Relaxed crystal structures

PdPt2S3 (P42/mmc), relaxed in r2SCAN:
{"group": "P4_2/mmc", "cell": {"a": 3.496, "c": 18.397}, "sites": [["Pd", "2c", 0, 0.5, 0], ["Pt", "4i", 0, 0.5, 0.333], ["S", "4g", 0, 0, 0.0842], ["S", "2e", 0, 0, 0.25]]}

PdAs2 (C2/c), relaxed in r2SCAN:
{"group": "C2/c", "cell": {"a": 7.159, "b": 6.207, "c": 6.223, "beta": 120.17}, "sites": [["Pd", "4c", 0.25, 0.25, 0], ["As", "8f", 0.1958, 0.1154, 0.3337]]}

PdAs2 (C2/c), relaxed in HSEsol:
{"group": "C2/c", "cell": {"a": 7.04, "b": 6.136, "c": 6.155, "beta": 120.12}, "sites": [["Pd", "4c", 0.25, 0.25, 0], ["As", "8f", 0.1971, 0.115, 0.3343]]}

PdPt2S3 (Pmmm), relaxed in r2SCAN:
{"group": "Pmmm", "cell": {"a": 3.496, "b": 3.497, "c": 18.396}, "sites": [["Pt", "1e", 0, 0.5, 0], ["Pt", "2s", 0.5, 0, 0.1661], ["Pd", "2r", 0, 0.5, 0.3331], ["Pt", "1d", 0.5, 0, 0.5], ["S", "2q", 0, 0, 0.0831], ["S", "2q", 0, 0, 0.2488], ["S", "2q", 0, 0, 0.4173]]}
